Relaxed surfaces of NZr2Pd2 (P-3m1)

Miller indices refer to the conventional cell with roughly a = 3.3 Å, c = 8.4 Å. A slab's termination, or an adsorbate's site, needn't be the most stable one. Unless it was free, the lattice is the bulk crystal's, which may come from another functional.

A (0001) slab (2 N, 4 Pd and 4 Zr atoms), relaxed in r2SCAN:
10
Lattice="3.2148 0 0 -1.6074 2.7841 0 0 0 30.575" pbc="T T F"
Pd 0 1.856 7.542
Zr 1.607 0.928 9.584
N 0 0 10.882
Zr 0 1.856 12.175
Pd 1.607 0.928 14.245
Pd 0 1.856 16.33
Zr 1.607 0.928 18.4
N 0 0 19.693
Zr 0 1.856 20.991
Pd 1.607 0.928 23.033
